Relaxed crystal structures

WO2 (P21/c), relaxed in HSE06:
{"group": "P2_1/c", "cell": {"a": 5.516, "b": 4.909, "c": 5.664, "beta": 120.6}, "sites": [["W", "4e", 0.2272, 0.9924, 0.015], ["O", "4e", 0.114, 0.2206, 0.236], ["O", "4e", 0.3889, 0.699, 0.2974]]}

W2O5 (C2/c), relaxed in r2SCAN+U:
{"group": "C2/c", "cell": {"a": 12.814, "b": 4.765, "c": 5.508, "beta": 101.57}, "sites": [["W", "8f", 0.1409, 0.2515, 0.2922], ["O", "4e", 0, 0.1087, 0.25], ["O", "8f", 0.1104, 0.4546, 0.9871], ["O", "8f", 0.296, 0.4443, 0.362]]}
